Relaxed crystal structures

SmCrO4 (I41/amd), relaxed in PBE:
{"group": "I4_1/amd", "origin": 2, "cell": {"a": 7.318, "c": 6.364}, "sites": [["Sm", "4a", 0, 0.75, 0.125], ["Cr", "4b", 0, 0.25, 0.375], ["O", "16h", 0, 0.0704, 0.204]]}

BeWO4 (I41/amd), relaxed in PBE:
{"group": "I4_1/amd", "origin": 2, "cell": {"a": 6.187, "c": 5.778}, "sites": [["W", "4a", 0, 0.75, 0.125], ["Be", "4b", 0, 0.25, 0.375], ["O", "16h", 0, 0.0647, 0.1829]]}

VBO4 (I41/amd), relaxed in PBE:
{"group": "I4_1/amd", "origin": 2, "cell": {"a": 6.032, "c": 5.369}, "sites": [["V", "4a", 0, 0.75, 0.125], ["B", "4b", 0, 0.25, 0.375], ["O", "16h", 0, 0.0701, 0.1919]]}

SbBO4 (I41/amd), relaxed in PBE:
{"group": "I4_1/amd", "origin": 2, "cell": {"a": 6.358, "c": 5.576}, "sites": [["Sb", "4a", 0, 0.75, 0.125], ["B", "4b", 0, 0.25, 0.375], ["O", "16h", 0, 0.0755, 0.1972]]}

HfCO4 (I41/amd), relaxed in PBE:
{"group": "I4_1/amd", "origin": 2, "cell": {"a": 6.455, "c": 5.468}, "sites": [["Hf", "4a", 0, 0.75, 0.125], ["C", "4b", 0, 0.25, 0.375], ["O", "16h", 0, 0.0803, 0.2136]]}
